Relaxed point defects in K6PdAs2 (R-3m)

Each is one defect in a periodic cell, named by the atoms that it adds and removes. Nearby atoms may have rearranged, and its site needn't be the most stable one. Unless it was free, the lattice is the bulk crystal's, which may come from another functional.

As in place of one Pd atom (As13K36Pd5, charge -1), relaxed in r2SCAN+rVV10:
54
Lattice="5.6627 -9.8082 0 -2.8314 -8.1735 10.1713 -5.6627 -6.5388 -10.1713" pbc="T T T"
Pd -2.825 -11.451 -10.168
K 0.01 -13.144 -7.663
K -2.899 -8.147 -7.727
As -2.808 -11.437 -7.644
As 0.013 -16.338 -6.972
K -0.151 -9.859 -5.846
K -5.744 -9.678 -5.764
K -2.708 -14.867 -5.676
K -2.864 -5.003 -5.671
K -3.049 -11.616 -4.366
K 0.035 -16.364 -3.817
K -2.787 -8.227 -2.859
K -2.793 -18.014 -2.655
K 0.021 -13.087 -2.598
As 0.041 -9.813 -2.619
As -5.622 -9.891 -2.53
As -2.844 -14.719 -2.384
As -2.781 -4.96 -2.431
K -5.794 -13.18 -2.247
K 2.754 -11.508 -1.156
K -5.555 -16.457 -1.095
K -2.846 -21.132 -1.047
K -2.826 -11.472 -1.004
K 0.039 -6.526 -0.957
K -0.015 -16.351 -0.593
Pd 0.064 -9.827 -0.102
Pd -5.688 -9.917 -0.034
Pd -2.933 -14.694 0.132
Pd -2.767 -4.817 0.058
K -2.823 -8.175 0.642
K -2.821 -17.98 0.987
K -0.029 -13.091 0.986
K 0.025 -3.131 1.03
K -5.863 -13.185 1.11
K 2.949 -8.211 1.081
K 2.925 -11.384 2.293
As -0.011 -9.825 2.405
As -0.04 -19.578 2.451
As 2.81 -14.663 2.545
K -2.923 -11.507 2.455
K 0.021 -6.496 2.512
As -2.859 -14.747 2.645
K -0.013 -16.329 2.96
K -2.788 -8.21 3.865
K 0.104 -12.942 4.345
K 0.029 -19.572 5.673
K -0.074 -9.696 5.683
K 2.9 -14.815 5.764
K -2.681 -14.683 5.895
As -2.847 -8.195 6.93
As 0.002 -13.092 7.63
K 0.112 -16.416 7.836
K -2.832 -11.335 7.769
As -2.843 -8.193 9.524

Pd in place of one As atom (As23K72Pd13, charge +1), relaxed in r2SCAN+rVV10:
108
Lattice="-11.3255 3.2694 -10.1713 -2.8314 -11.4429 -10.1713 -14.1569 1.6347 10.1713" pbc="T T T"
Pd -14.163 -8.2 -17.731
K -17.092 -6.499 -15.96
K -11.227 -6.505 -15.969
K -14.157 -8.177 -14.471
As -22.648 -6.561 -12.707
As -16.989 -6.544 -12.691
As -11.329 -6.55 -12.702
As -14.165 -1.643 -12.708
K -19.822 -4.92 -12.642
K -14.161 -4.907 -12.641
K -8.518 -8.171 -11.159
K -11.329 -3.295 -11.157
K -14.154 -8.189 -11.126
K -16.994 -3.279 -11.148
Pd -22.661 -6.552 -10.169
Pd -16.98 -6.556 -10.157
Pd -11.331 -6.55 -10.165
Pd -5.669 -6.568 -10.168
Pd -19.817 -1.641 -10.168
Pd -14.152 -1.637 -10.168
Pd -8.496 -1.641 -10.173
K -11.321 -9.817 -9.188
K -5.712 -9.799 -9.224
K -25.428 -4.887 -9.229
K -19.812 -4.908 -9.188
K -14.151 -4.914 -9.187
K -8.496 -4.908 -9.193
K -11.326 -0.065 -9.228
K -16.988 0.001 -9.178
K -2.826 -8.263 -7.677
K -19.832 -8.179 -7.703
K -14.158 -8.183 -7.689
K -8.504 -8.171 -7.701
K -22.629 -3.268 -7.701
K -16.97 -3.269 -7.7
K -11.325 -3.284 -7.696
K -5.662 -3.288 -7.695
K -14.115 1.65 -7.687
K -8.542 1.652 -7.695
As -5.639 -6.575 -7.637
As -22.676 -6.547 -7.636
As -16.995 -6.544 -7.62
As -11.324 -6.542 -7.629
As -19.801 -1.635 -7.63
As -14.139 -1.615 -7.636
As -8.495 -1.62 -7.641
K -11.317 -9.811 -5.828
K -19.811 -4.905 -5.83
K -14.15 -4.914 -5.828
K -8.507 -4.919 -5.821
K -2.825 -4.939 -5.835
K -11.323 -0.105 -5.801
K -22.64 -0.021 -5.831
K -16.982 -0.009 -5.825
K -5.674 -0.009 -5.837
K -22.634 -6.57 -4.338
K -16.993 -6.507 -4.337
K -11.32 -6.547 -4.339
K -5.655 -6.521 -4.329
K -25.496 -1.638 -4.338
K -19.82 -1.649 -4.339
K -14.174 -1.648 -4.334
K -8.469 -1.649 -4.332
K -17.017 3.237 -4.327
K -19.833 -8.178 -2.488
K -14.135 -8.174 -2.505
As -19.827 -4.914 -2.534
As -14.163 -4.911 -2.538
As -8.501 -4.92 -2.537
K -22.65 -3.279 -2.473
K -16.992 -3.27 -2.47
K -11.329 -3.285 -2.473
K -5.677 -3.288 -2.457
As -22.653 -0.02 -2.538
As -16.99 -0.013 -2.528
As -11.32 -0.015 -2.53
As -5.663 -0.019 -2.538
K -25.478 1.606 -2.496
K -19.816 1.607 -2.471
K -14.159 1.622 -2.476
K -8.486 1.617 -2.474
K -16.989 -6.495 -0.979
K -11.309 -6.549 -0.99
K -19.816 -1.656 -0.984
K -14.163 -1.651 -0.984
K -2.88 -1.677 -0.987
K -8.499 -1.644 -0.977
K -22.603 3.225 -0.991
K -16.989 3.257 -0.976
Pd -14.158 -4.93 -0.001
Pd -16.986 -0.017 0.011
Pd -11.333 -0.005 0.005
Pd -5.652 -0.002 -0.001
K -16.985 -3.289 0.99
K -11.318 -3.286 0.977
K -19.81 1.616 0.983
K -14.16 1.619 0.978
As -14.171 -4.952 2.533
K -14.155 -1.667 2.458
K -8.484 -1.637 2.477
As -11.329 -0.019 2.542
As -5.635 -0.005 2.536
As -16.984 -0.016 2.55
K -14.163 1.621 4.344
K -17.028 -0.038 5.826
K -11.293 -0.035 5.826
As -14.149 1.627 7.718
Pd -14.153 1.623 10.127
